Relaxed surfaces of Cd2Ta2O7 (Fd-3m)

Miller indices refer to the conventional cell with roughly a = 10.4 Å. A slab's termination, or an adsorbate's site, needn't be the most stable one. Unless it was free, the lattice is the bulk crystal's, which may come from another functional.

A (110) slab (12 Cd, 42 O and 12 Ta atoms), relaxed in r2SCAN with the first 22 atoms held:
66
Lattice="7.3479 0 0 0 10.3915 0 0 0 24.5043" pbc="T T F"
O 4.093 1.299 11.124
O 6.928 1.299 11.124
O 0.419 9.093 11.124
O 3.255 9.093 11.124
Cd 1.837 2.598 11.543
Ta 5.511 2.598 11.543
Ta 1.837 7.794 11.543
Cd 5.511 7.794 11.543
O 4.093 3.897 11.963
O 6.928 3.897 11.963
O 0.419 6.495 11.963
O 3.255 6.495 11.963
Cd 0 0 13.38
Cd 3.674 0 13.38
O 1.837 1.299 13.38
O 5.511 1.892 13.38
O 1.837 4.49 13.38
Ta 0 5.196 13.38
Ta 3.674 5.196 13.38
O 5.511 5.902 13.38
O 1.837 8.499 13.38
O 5.511 9.093 13.38
O 3.95 3.694 7.409
O 7.072 3.694 7.409
O 0.276 6.698 7.409
O 3.398 6.698 7.409
Cd 1.837 3.215 7.781
Cd 5.511 7.176 7.781
Ta 5.511 2.789 7.978
Ta 1.837 7.603 7.978
O 4.246 1.265 8.265
O 6.776 1.265 8.265
O 0.572 9.126 8.265
O 3.102 9.126 8.265
Ta 0 0 9.532
Ta 3.674 0 9.532
O 1.837 0.762 9.75
O 5.511 3.441 9.74
Cd 0 5.196 9.663
Cd 3.674 5.196 9.663
O 1.837 6.951 9.74
O 5.511 9.629 9.75
O 1.837 4.035 9.857
O 5.511 6.357 9.857
O 4.08 3.877 14.818
O 6.942 3.877 14.818
O 0.406 6.514 14.818
O 3.268 6.514 14.818
Cd 1.837 2.775 15.041
Cd 5.511 7.617 15.041
Ta 5.511 2.742 15.303
Ta 1.837 7.65 15.303
O 3.931 1.313 15.802
O 7.091 1.313 15.802
O 0.257 9.078 15.802
O 3.417 9.078 15.802
O 1.837 4.098 16.775
O 5.511 6.293 16.775
Cd 0 5.196 16.921
Cd 3.674 5.196 16.921
Ta 0 0 16.991
Ta 3.674 0 16.991
O 5.511 3.182 17.069
O 1.837 7.209 17.069
O 1.837 0.224 17.668
O 5.511 10.168 17.668
